Crystal record: RbCdCl3 (P63/mmc)

This crystal was modelled from FrCdCl3 (P63/mmc; itself a constructed crystal) by replacing Fr by Rb.

Method
r2SCAN: meta-GGA DFT (our DFT code), gave the structure
HSE06: hybrid DFT (our DFT code), at the r2SCAN geometry
PBEsol: plane-wave DFT (our DFT code), relaxed for itself

Computing times, on virtual CPUs of a shared AMD EPYC server
Method | k-points | One run
r2SCAN (our DFT code) | 4×4×4 | 40 s on 1 CPU
PBEsol (our DFT code) | 4×4×4 | 27 s on 1 CPU
r2SCAN+SOC (our DFT code) | 4×4×4 | 29 s on 2 CPUs
r2SCAN-L (VASP) | 4×4×4 | not given
DD-r2SCANH (our DFT code) | 2×2×2 | 50 s on 1 CPU
HSE06 (our DFT code) | 3×3×3 | 40 s on 2 CPUs
One run is the wall time to compute the 10-atom cell from scratch, at fixed geometry with those k-points, plus any analysis of its bands, orbitals and charges, which differs between methods. One run of DD-r2SCANH (our DFT code) leaves out the run for its permittivity. Semilocal runs correct the energies, forces and stresses of HSE06 (our DFT code) for a coarse k-mesh, and a single run's time leaves them out.

The HSE06 k-mesh is coarse, which can put its gap about 0.05 eV off.

Structure
The crystal is hexagonal (P63/mmc). Its primitive cell in JSON:
{"lattice_angstrom": [[7.2151, 0.0, 0.0], [-3.6075, 6.2484, 0.0], [0.0, 0.0, 6.4672]], "species": ["Cl", "Cl", "Cl", "Cl", "Cl", "Cl", "Cd", "Cd", "Rb", "Rb"], "fractional": [[0.8336, 0.6673, 0.75], [0.1664, 0.3327, 0.25], [0.1664, 0.8336, 0.25], [0.8336, 0.1664, 0.75], [0.3327, 0.1664, 0.75], [0.6673, 0.8336, 0.25], [0.0, 0.0, 0.5], [0.0, 0.0, 0.0], [0.3333, 0.6667, 0.75], [0.6667, 0.3333, 0.25]]}

Properties
Property | r2SCAN | HSE06 | PBEsol
Band gap (eV) | 4.24 | 4.92 | 3.48
Formation energy (eV/atom) | −1.744 | n/a | −1.507
Volume per atom (Å³) | 29.16 | n/a | 28.34
Harmonic-mean electron mass (m_e) | 0.428 | 0.404 | 0.391
Mean electronic permittivity | 2.76 | n/a | 3.00

In r2SCAN the gap is direct; the valence edge is mainly Cl p. The hybrid DD-r2SCANH in our DFT code disagrees on the band gap, giving 6.88 eV.

Stability
At 0 K, r2SCAN finds a vibration that is very soft or unstable.